Relaxed structures from a DFT study of Ti on Co's site at the basal ⟨a⟩ edge dislocation in Co (P63/mmc)

They can include metastable forms and reference structures, such as a clean host or a free molecule. Learned potentials proposed many of the starting structures, and made any amorphous part.

The defect in the dipole's cell (Co743Ti, net moment 1230.5 μB), relaxed in RPBE with the first 504 atoms held:
744
Lattice="39.1538 0 0 0.0682 24.4975 2.1788 0 0 8.7151" pbc="T T T"
Co 9.427 5.296 0.511
Co 12.111 5.293 0.528
Co 4.012 5.225 0.642
Co 6.728 5.303 0.561
Co 14.832 5.261 0.603
Co 38.115 0.956 0.746
Co 1.569 1.085 0.725
Co 4.181 1.202 0.7
Co 14.694 1.227 0.691
Co 6.795 1.272 0.68
Co 9.428 1.291 0.673
Co 12.07 1.279 0.676
Co 25.227 4.828 0.71
Co 27.77 4.785 0.712
Co 30.311 4.782 0.713
Co 32.853 4.818 0.712
Co 22.678 4.904 0.705
Co 35.397 4.888 0.71
Co 20.113 5.01 0.694
Co 37.952 4.985 0.704
Co 1.378 5.101 0.686
Co 17.511 5.135 0.667
Co 35.516 0.841 0.763
Co 5.88 9.446 0.857
Co 10.704 9.447 0.927
Co 8.297 9.457 0.914
Co 13.114 9.45 0.887
Co 8.098 3.301 1.234
Co 10.758 3.294 1.22
Co 2.815 3.167 1.345
Co 16.056 3.208 1.316
Co 5.452 3.277 1.287
Co 13.414 3.287 1.257
Co 31.605 2.765 1.446
Co 34.178 2.823 1.438
Co 36.756 2.914 1.421
Co 0.197 3.033 1.391
Co 18.688 3.068 1.37
Co 26.546 6.84 1.409
Co 29.05 6.818 1.407
Co 31.555 6.834 1.409
Co 24.046 6.899 1.417
Co 34.058 6.886 1.416
Co 21.556 6.989 1.432
Co 36.555 6.968 1.428
Co 39.034 7.077 1.449
Co 31.516 10.929 1.363
Co 33.972 10.98 1.388
Co 36.426 11.074 1.426
Co 36.335 15.195 1.408
Co 19.091 7.109 1.463
Co 2.326 7.209 1.496
Co 16.668 7.256 1.538
Co 38.873 11.199 1.466
Co 2.159 11.333 1.507
Co 16.831 11.371 1.524
Co 38.774 15.333 1.453
Co 2.073 15.455 1.482
Co 4.541 15.55 1.504
Co 7.018 15.61 1.521
Co 9.498 15.634 1.53
Co 11.977 15.621 1.527
Co 14.454 15.571 1.511
Co 4.726 7.351 1.606
Co 4.603 11.448 1.552
Co 7.053 11.51 1.598
Co 9.497 11.519 1.625
Co 11.937 11.513 1.614
Co 14.385 11.471 1.573
Co 7.105 7.394 1.748
Co 14.284 7.38 1.679
Co 9.499 7.357 1.81
Co 11.901 7.366 1.789
Co 8.084 5.301 2.708
Co 10.768 5.293 2.689
Co 13.466 5.29 2.739
Co 2.685 5.163 2.847
Co 16.184 5.202 2.819
Co 5.364 5.279 2.782
Co 24.104 8.946 2.848
Co 26.58 8.887 2.831
Co 29.059 8.865 2.824
Co 31.539 8.88 2.83
Co 34.017 8.931 2.846
Co 33.962 13.03 2.791
Co 36.408 13.135 2.837
Co 36.248 17.255 2.838
Co 36.815 0.895 2.934
Co 0.264 1.021 2.915
Co 2.875 1.147 2.892
Co 5.487 1.244 2.867
Co 16.001 1.18 2.883
Co 8.109 1.286 2.854
Co 10.75 1.288 2.852
Co 13.384 1.26 2.861
Co 26.499 4.802 2.89
Co 29.041 4.779 2.891
Co 31.582 4.795 2.891
Co 34.124 4.849 2.89
Co 23.953 4.862 2.887
Co 36.673 4.933 2.886
Co 0.084 5.042 2.875
Co 21.398 4.954 2.88
Co 18.818 5.07 2.862
Co 21.639 9.041 2.872
Co 36.488 9.019 2.867
Co 38.945 9.135 2.894
Co 19.189 9.169 2.905
Co 2.234 9.27 2.934
Co 38.848 13.268 2.879
Co 2.138 13.397 2.919
Co 38.682 17.392 2.898
Co 2 17.507 2.923
Co 4.494 17.596 2.936
Co 14.507 17.618 2.94
Co 6.996 17.656 2.944
Co 9.501 17.681 2.947
Co 12.005 17.668 2.946
Co 1.774 21.559 2.94
Co 4.356 21.657 2.92
Co 6.929 21.723 2.91
Co 12.077 21.736 2.91
Co 14.652 21.68 2.919
Co 9.502 21.751 2.907
Co 34.22 0.796 2.95
Co 16.754 9.315 2.956
Co 4.665 9.403 2.997
Co 14.325 9.43 3.032
Co 4.591 13.5 2.958
Co 14.402 13.522 2.971
Co 7.047 13.562 2.987
Co 9.499 13.581 2.998
Co 11.949 13.57 2.994
Co 35.703 21.3 3.024
Co 38.328 21.434 2.974
Co 9.501 9.449 3.107
Co 7.091 9.462 3.068
Co 11.908 9.45 3.091
Co 6.774 3.299 3.437
Co 9.428 3.297 3.399
Co 12.088 3.293 3.412
Co 1.503 3.099 3.549
Co 17.375 3.14 3.523
Co 4.133 3.23 3.496
Co 14.736 3.26 3.465
Co 32.892 2.789 3.622
Co 35.466 2.864 3.609
Co 38.051 2.971 3.586
Co 27.798 6.824 3.586
Co 30.302 6.821 3.586
Co 22.799 6.94 3.602
Co 25.295 6.865 3.591
Co 32.807 6.855 3.591
Co 35.308 6.923 3.6
Co 20.319 7.046 3.622
Co 37.798 7.02 3.615
Co 1.109 7.141 3.646
Co 32.744 10.949 3.552
Co 35.2 11.022 3.585
Co 37.65 11.134 3.625
Co 35.12 15.127 3.555
Co 37.553 15.265 3.612
Co 0.845 15.397 3.647
Co 3.142 19.59 3.646
Co 5.689 19.667 3.643
Co 8.231 19.712 3.642
Co 10.772 19.718 3.642
Co 13.314 19.685 3.644
Co 36.955 23.383 3.635
Co 0.411 23.512 3.613
Co 3.012 23.633 3.595
Co 5.606 23.722 3.579
Co 13.402 23.739 3.573
Co 15.998 23.662 3.589
Co 8.2 23.768 3.565
Co 10.802 23.773 3.561
Co 17.873 7.18 3.671
Co 3.531 7.281 3.721
Co 0.939 11.266 3.665
Co 18.051 11.304 3.68
Co 3.38 11.396 3.708
Co 15.61 11.429 3.727
Co 3.305 15.506 3.672
Co 15.69 15.533 3.68
Co 5.779 15.585 3.692
Co 8.258 15.627 3.706
Co 10.738 15.632 3.709
Co 13.216 15.601 3.699
Co 37.147 19.369 3.677
Co 0.583 19.487 3.654
Co 34.343 23.275 3.661
Co 15.473 7.331 3.782
Co 5.828 11.487 3.755
Co 8.277 11.519 3.794
Co 10.717 11.517 3.803
Co 13.16 11.499 3.775
Co 5.916 7.396 3.861
Co 13.095 7.382 3.925
Co 8.299 7.373 3.97
Co 10.701 7.354 3.988
Co 6.728 5.302 4.919
Co 9.427 5.296 4.868
Co 12.111 5.294 4.886
Co 14.694 1.227 5.049
Co 6.795 1.272 5.037
Co 9.428 1.291 5.031
Co 12.07 1.279 5.034
Co 1.378 5.101 5.043
Co 17.511 5.135 5.024
Co 4.011 5.226 4.999
Co 14.831 5.261 4.96
Co 25.342 8.911 5.017
Co 27.82 8.871 5.004
Co 30.299 8.868 5.004
Co 32.779 8.901 5.016
Co 22.87 8.989 5.038
Co 35.254 8.971 5.035
Co 35.186 13.076 4.993
Co 37.628 13.2 5.037
Co 35.048 17.182 4.961
Co 35.516 0.841 5.121
Co 38.115 0.956 5.104
Co 1.569 1.085 5.083
Co 4.181 1.202 5.058
Co 25.227 4.828 5.067
Co 27.77 4.785 5.07
Co 30.311 4.782 5.07
Co 32.853 4.818 5.07
Co 22.678 4.904 5.063
Co 35.397 4.888 5.068
Co 20.113 5.01 5.052
Co 37.952 4.985 5.061
Co 20.412 9.102 5.065
Co 37.719 9.074 5.058
Co 1.014 9.201 5.09
Co 17.97 9.241 5.106
Co 3.45 9.34 5.14
Co 0.915 13.334 5.078
Co 3.363 13.453 5.117
Co 15.628 13.481 5.131
Co 37.459 17.326 5.054
Co 0.76 17.452 5.092
Co 3.245 17.555 5.109
Co 5.744 17.63 5.119
Co 13.257 17.647 5.123
Co 8.248 17.673 5.125
Co 10.753 17.679 5.126
Co 0.477 21.499 5.134
Co 3.067 21.612 5.108
Co 5.642 21.695 5.093
Co 8.215 21.742 5.087
Co 10.789 21.749 5.087
Co 13.364 21.713 5.092
Co 5.88 9.446 5.214
Co 15.539 9.382 5.171
Co 13.114 9.45 5.245
Co 5.819 13.536 5.153
Co 8.274 13.576 5.174
Co 10.724 13.579 5.176
Co 13.175 13.552 5.164
Co 37.018 21.367 5.176
Co 10.704 9.447 5.285
Co 8.297 9.457 5.272
Co 5.452 3.278 5.645
Co 8.099 3.301 5.591
Co 10.759 3.294 5.577
Co 13.414 3.287 5.615
Co 0.197 3.033 5.748
Co 18.688 3.068 5.727
Co 2.815 3.167 5.703
Co 16.056 3.208 5.674
Co 31.516 10.929 5.72
Co 33.972 10.98 5.746
Co 6.902 23.75 5.75
Co 9.5 23.775 5.739
Co 12.103 23.761 5.744
Co 31.605 2.765 5.803
Co 34.178 2.823 5.795
Co 36.756 2.914 5.778
Co 26.546 6.84 5.767
Co 29.05 6.818 5.765
Co 31.555 6.834 5.767
Co 24.046 6.899 5.774
Co 34.058 6.886 5.774
Co 21.556 6.989 5.789
Co 36.555 6.968 5.786
Co 19.091 7.109 5.82
Co 39.034 7.077 5.806
Co 36.426 11.074 5.784
Co 38.873 11.199 5.823
Co 36.335 15.195 5.766
Co 38.774 15.333 5.81
Co 2.073 15.455 5.839
Co 38.447 19.429 5.842
Co 1.865 19.542 5.828
Co 4.416 19.633 5.823
Co 6.96 19.694 5.821
Co 9.501 19.72 5.82
Co 12.043 19.706 5.822
Co 14.587 19.655 5.824
Co 35.649 23.324 5.827
Co 38.261 23.447 5.803
Co 1.712 23.575 5.783
Co 4.309 23.683 5.766
Co 14.7 23.706 5.76
Co 2.326 7.209 5.854
Co 16.668 7.256 5.895
Co 2.159 11.333 5.865
Co 4.603 11.448 5.91
Co 16.831 11.371 5.882
Co 14.385 11.471 5.93
Co 4.541 15.55 5.861
Co 7.018 15.61 5.879
Co 9.498 15.634 5.888
Co 11.977 15.621 5.884
Co 14.454 15.571 5.869
Co 35.831 19.305 5.878
Co 4.726 7.352 5.964
Co 14.284 7.38 6.036
Co 7.053 11.51 5.956
Co 9.497 11.519 5.982
Co 11.937 11.513 5.972
Co 7.105 7.393 6.106
Co 11.901 7.366 6.147
Co 9.498 7.357 6.167
Co 10.768 5.293 7.047
Co 5.364 5.28 7.14
Co 8.084 5.301 7.065
Co 13.467 5.29 7.097
Co 33.962 13.03 7.148
Co 2.875 1.147 7.249
Co 5.487 1.244 7.225
Co 16.001 1.18 7.24
Co 8.109 1.286 7.211
Co 10.75 1.288 7.21
Co 13.385 1.26 7.218
Co 26.499 4.802 7.247
Co 29.041 4.779 7.249
Co 31.582 4.795 7.249
Co 34.124 4.849 7.248
Co 23.953 4.862 7.244
Co 36.673 4.933 7.244
Co 0.084 5.042 7.233
Co 21.398 4.954 7.237
Co 18.818 5.07 7.22
Co 2.685 5.163 7.205
Co 16.184 5.202 7.176
Co 24.104 8.946 7.205
Co 26.58 8.887 7.188
Co 29.059 8.865 7.181
Co 31.539 8.88 7.188
Co 34.017 8.931 7.204
Co 21.639 9.041 7.229
Co 36.488 9.019 7.225
Co 36.408 13.135 7.194
Co 38.848 13.268 7.237
Co 36.248 17.255 7.195
Co 34.22 0.796 7.308
Co 36.815 0.895 7.292
Co 0.264 1.021 7.273
Co 38.945 9.135 7.252
Co 19.189 9.169 7.262
Co 2.234 9.27 7.291
Co 16.754 9.314 7.314
Co 2.138 13.397 7.276
Co 4.591 13.5 7.315
Co 14.402 13.522 7.328
Co 7.047 13.562 7.345
Co 38.682 17.392 7.256
Co 2 17.507 7.28
Co 4.494 17.596 7.293
Co 14.507 17.618 7.297
Co 6.996 17.656 7.302
Co 9.501 17.681 7.305
Co 12.005 17.668 7.304
Co 38.328 21.434 7.332
Co 1.774 21.558 7.298
Co 4.356 21.658 7.278
Co 6.929 21.723 7.268
Co 12.077 21.736 7.267
Co 14.652 21.68 7.276
Co 9.502 21.751 7.265
Co 4.665 9.403 7.354
Co 14.325 9.43 7.389
Co 7.091 9.461 7.426
Co 11.908 9.45 7.449
Co 9.499 13.581 7.356
Co 11.949 13.57 7.351
Co 35.703 21.3 7.382
Co 9.501 9.449 7.464
Co 6.773 3.299 7.794
Co 9.428 3.296 7.756
Co 12.088 3.293 7.769
Co 14.736 3.26 7.823
Co 38.051 2.971 7.944
Co 1.503 3.099 7.906
Co 17.375 3.14 7.881
Co 4.133 3.23 7.853
Co 27.798 6.824 7.944
Co 30.302 6.821 7.944
Co 25.295 6.865 7.948
Co 32.807 6.855 7.948
Co 32.744 10.949 7.909
Co 35.2 11.022 7.943
Co 35.12 15.127 7.912
Co 5.605 23.722 7.937
Co 13.402 23.739 7.93
Co 15.998 23.662 7.947
Co 8.2 23.768 7.922
Co 10.802 23.773 7.919
Co 32.892 2.789 7.979
Co 35.466 2.864 7.967
Co 22.799 6.94 7.959
Co 35.308 6.923 7.958
Co 20.319 7.046 7.98
Co 37.798 7.02 7.973
Co 1.109 7.141 8.003
Co 17.873 7.18 8.028
Co 37.65 11.134 7.982
Co 0.939 11.266 8.022
Co 18.051 11.304 8.037
Co 37.553 15.265 7.969
Co 0.845 15.397 8.005
Co 3.305 15.506 8.03
Co 15.69 15.532 8.037
Co 5.779 15.585 8.049
Co 37.147 19.368 8.035
Co 0.583 19.487 8.012
Co 3.142 19.59 8.003
Co 5.689 19.667 8
Co 8.231 19.712 7.999
Co 10.772 19.718 8
Co 13.314 19.685 8.001
Co 34.343 23.275 8.018
Co 36.955 23.383 7.993
Co 0.411 23.512 7.971
Co 3.012 23.633 7.953
Co 3.531 7.281 8.078
Co 15.473 7.33 8.139
Co 3.38 11.396 8.066
Co 15.61 11.429 8.085
Co 5.828 11.487 8.112
Co 13.16 11.5 8.132
Co 8.258 15.627 8.063
Co 10.738 15.632 8.067
Co 13.216 15.601 8.056
Co 5.916 7.397 8.218
Co 8.276 11.519 8.152
Co 10.717 11.517 8.16
Co 8.298 7.372 8.327
Co 10.701 7.354 8.346
Co 13.095 7.382 8.282
Co 35.186 13.076 9.35
Co 35.048 17.182 9.318
Co 25.342 8.911 9.374
Co 27.82 8.871 9.362
Co 30.299 8.868 9.361
Co 32.779 8.901 9.373
Co 22.87 8.989 9.395
Co 35.254 8.971 9.392
Co 20.412 9.102 9.423
Co 37.719 9.074 9.416
Co 1.014 9.201 9.448
Co 37.628 13.2 9.395
Co 0.915 13.334 9.435
Co 37.459 17.326 9.411
Co 0.76 17.452 9.449
Co 5.642 21.695 9.45
Co 8.215 21.742 9.444
Co 10.789 21.749 9.444
Co 13.364 21.713 9.449
Co 17.97 9.241 9.464
Co 3.45 9.34 9.498
Co 15.539 9.382 9.529
Co 3.363 13.453 9.475
Co 5.819 13.536 9.511
Co 15.628 13.481 9.489
Co 8.274 13.576 9.531
Co 10.724 13.579 9.534
Co 13.175 13.551 9.521
Co 3.245 17.555 9.466
Co 5.744 17.63 9.477
Co 13.257 17.647 9.48
Co 8.248 17.673 9.482
Co 10.753 17.679 9.484
Co 37.018 21.367 9.533
Co 0.477 21.499 9.492
Co 3.066 21.612 9.465
Co 1.712 23.575 10.14
Co 4.309 23.683 10.124
Co 6.902 23.75 10.108
Co 14.7 23.706 10.117
Co 9.5 23.776 10.097
Co 12.103 23.761 10.102
Co 35.831 19.305 10.236
Co 38.447 19.429 10.2
Co 1.865 19.542 10.185
Co 4.416 19.632 10.18
Co 6.96 19.694 10.178
Co 9.501 19.72 10.178
Co 12.043 19.706 10.179
Co 14.587 19.655 10.181
Co 35.649 23.324 10.184
Co 38.261 23.447 10.16
Co 19.925 0.986 0.743
Co 17.309 1.121 0.718
Co 27.728 0.738 0.796
Co 30.329 0.729 0.793
Co 25.127 0.771 0.779
Co 32.925 0.763 0.779
Co 22.531 0.866 0.764
Co 23.882 2.838 1.433
Co 26.456 2.774 1.445
Co 29.033 2.751 1.448
Co 21.295 2.94 1.409
Co 26.616 10.935 1.364
Co 29.066 10.918 1.356
Co 24.161 10.993 1.391
Co 21.71 11.096 1.433
Co 21.814 15.219 1.412
Co 19.269 11.233 1.478
Co 19.376 15.363 1.458
Co 16.922 15.484 1.488
Co 29.078 17.143 2.548
Co 26.679 17.115 2.586
Co 31.477 17.11 2.588
Co 26.628 12.985 2.747
Co 29.07 12.98 2.728
Co 31.512 12.982 2.748
Co 24.282 17.08 2.724
Co 33.856 17.119 2.713
Co 24.179 13.039 2.793
Co 21.733 13.155 2.838
Co 21.905 17.288 2.839
Co 21.228 0.92 2.93
Co 18.617 1.055 2.909
Co 19.296 13.3 2.886
Co 16.853 13.429 2.931
Co 19.47 17.42 2.899
Co 16.998 17.535 2.925
Co 17.232 21.588 2.936
Co 26.424 0.747 2.97
Co 29.03 0.727 2.974
Co 31.629 0.741 2.965
Co 23.832 0.811 2.952
Co 22.484 21.305 3.018
Co 19.834 21.466 2.969
Co 25.111 21.248 3.119
Co 27.748 21.205 3.125
Co 30.422 21.202 3.123
Co 33.069 21.208 3.078
Co 27.871 15.048 3.432
Co 30.278 15.043 3.435
Co 27.841 10.922 3.537
Co 30.29 10.92 3.536
Co 25.46 15.046 3.482
Co 32.691 15.041 3.483
Co 25.169 2.802 3.619
Co 27.744 2.756 3.625
Co 30.32 2.753 3.626
Co 22.59 2.883 3.601
Co 19.995 3.001 3.57
Co 22.934 11.04 3.59
Co 25.388 10.959 3.554
Co 20.489 11.162 3.634
Co 23.022 15.132 3.56
Co 20.596 15.295 3.615
Co 15.859 19.616 3.647
Co 21.215 23.405 3.629
Co 18.6 23.546 3.606
Co 18.151 15.427 3.653
Co 34.496 19.244 3.731
Co 21 19.397 3.674
Co 18.415 19.517 3.653
Co 26.463 23.237 3.68
Co 29.097 23.209 3.684
Co 31.732 23.221 3.679
Co 23.826 23.296 3.662
Co 23.645 19.238 3.768
Co 31.781 19.194 3.811
Co 26.467 19.199 3.869
Co 29.109 19.202 3.856
Co 27.876 17.134 4.733
Co 30.281 17.132 4.737
Co 25.479 17.125 4.806
Co 32.668 17.098 4.82
Co 25.403 13.006 4.947
Co 27.85 12.981 4.912
Co 30.29 12.978 4.913
Co 32.736 12.998 4.946
Co 22.955 13.092 4.997
Co 20.515 13.227 5.041
Co 23.096 17.181 4.969
Co 30.331 0.73 5.149
Co 25.128 0.775 5.138
Co 32.926 0.764 5.136
Co 22.529 0.863 5.12
Co 19.922 0.988 5.098
Co 17.308 1.121 5.075
Co 18.075 13.367 5.087
Co 20.691 17.353 5.055
Co 18.237 17.482 5.094
Co 15.754 17.58 5.112
Co 18.527 21.531 5.128
Co 15.94 21.639 5.104
Co 27.728 0.733 5.153
Co 34.387 21.243 5.229
Co 21.142 21.396 5.167
Co 26.436 21.213 5.312
Co 29.096 21.209 5.307
Co 31.75 21.199 5.282
Co 23.783 21.251 5.251
Co 26.666 15.041 5.626
Co 31.482 15.036 5.633
Co 29.074 15.051 5.607
Co 26.615 10.935 5.721
Co 29.065 10.918 5.714
Co 24.162 10.992 5.748
Co 24.245 15.086 5.695
Co 33.905 15.071 5.697
Co 23.881 2.837 5.79
Co 26.457 2.773 5.802
Co 29.033 2.751 5.804
Co 21.295 2.94 5.766
Co 21.71 11.097 5.791
Co 19.269 11.233 5.835
Co 21.81 15.212 5.772
Co 19.375 15.362 5.815
Co 16.922 15.484 5.846
Co 19.699 19.46 5.839
Co 17.134 19.57 5.828
Co 25.14 23.244 5.85
Co 22.52 23.348 5.821
Co 19.905 23.479 5.795
Co 17.297 23.608 5.776
Co 22.299 19.324 5.869
Co 27.778 23.221 5.861
Co 30.418 23.213 5.861
Co 33.04 23.241 5.85
Co 25.049 19.224 5.963
Co 27.78 19.203 6.022
Co 30.442 19.2 6.019
Co 33.139 19.204 5.951
Co 26.673 17.112 6.931
Co 29.075 17.146 6.907
Co 31.476 17.112 6.945
Co 24.176 13.04 7.149
Co 26.631 12.987 7.104
Co 29.07 12.981 7.087
Co 31.512 12.982 7.105
Co 24.296 17.14 7.066
Co 33.856 17.119 7.071
Co 21.733 13.156 7.199
Co 19.296 13.299 7.243
Co 21.901 17.276 7.198
Co 26.426 0.745 7.324
Co 29.032 0.732 7.33
Co 31.63 0.743 7.323
Co 23.829 0.809 7.307
Co 21.226 0.926 7.287
Co 18.616 1.057 7.266
Co 16.853 13.429 7.288
Co 19.469 17.421 7.257
Co 16.998 17.534 7.283
Co 19.827 21.469 7.323
Co 17.231 21.589 7.293
Co 33.069 21.209 7.435
Co 22.442 21.329 7.373
Co 25.11 21.193 7.49
Co 27.78 21.209 7.482
Co 30.428 21.206 7.478
Co 25.456 15.034 7.829
Co 30.278 15.044 7.791
Co 32.691 15.041 7.84
Co 27.87 15.054 7.793
Co 19.995 3.002 7.928
Co 27.841 10.922 7.895
Co 30.29 10.92 7.894
Co 22.935 11.039 7.947
Co 25.388 10.958 7.91
Co 23.03 15.147 7.913
Co 25.169 2.8 7.976
Co 27.744 2.756 7.982
Co 30.32 2.755 7.984
Co 22.591 2.883 7.958
Co 20.489 11.162 7.992
Co 20.596 15.291 7.975
Co 18.151 15.427 8.01
Co 23.604 19.256 8.04
Co 20.989 19.397 8.028
Co 18.414 19.518 8.011
Co 15.859 19.616 8.004
Co 26.457 23.23 8.028
Co 29.098 23.215 8.043
Co 31.732 23.222 8.037
Co 23.831 23.295 8.007
Co 21.211 23.413 7.988
Co 18.599 23.547 7.964
Co 26.478 19.192 8.142
Co 34.496 19.244 8.088
Co 29.112 19.211 8.206
Co 31.782 19.196 8.169
Co 30.277 17.13 9.092
Co 27.866 17.159 9.095
Co 25.488 17.055 9.156
Co 32.665 17.1 9.178
Co 25.405 13.002 9.305
Co 27.85 12.981 9.269
Co 30.29 12.979 9.27
Co 32.736 12.998 9.304
Co 23.107 17.201 9.32
Co 22.953 13.093 9.351
Co 20.515 13.229 9.399
Co 18.076 13.368 9.445
Co 20.693 17.353 9.412
Co 18.238 17.482 9.451
Co 15.754 17.579 9.469
Co 21.131 21.401 9.527
Co 18.526 21.531 9.487
Co 15.94 21.639 9.462
Co 31.75 21.199 9.641
Co 34.387 21.244 9.586
Co 23.736 21.31 9.57
Co 26.482 21.252 9.634
Co 29.107 21.216 9.666
Co 26.667 15.041 9.991
Co 31.482 15.036 9.99
Co 29.073 15.053 9.961
Co 24.242 15.073 10.05
Co 33.904 15.072 10.054
Co 17.297 23.609 10.134
Co 22.275 19.326 10.225
Co 19.698 19.459 10.197
Co 17.132 19.57 10.185
Co 25.141 23.235 10.21
Co 27.787 23.233 10.225
Co 30.421 23.218 10.22
Co 33.041 23.242 10.208
Co 22.512 23.358 10.186
Co 19.902 23.482 10.154
Ti 25.05 19.242 10.3
Co 33.144 19.204 10.307
Co 27.833 19.21 10.389
Co 30.443 19.198 10.376
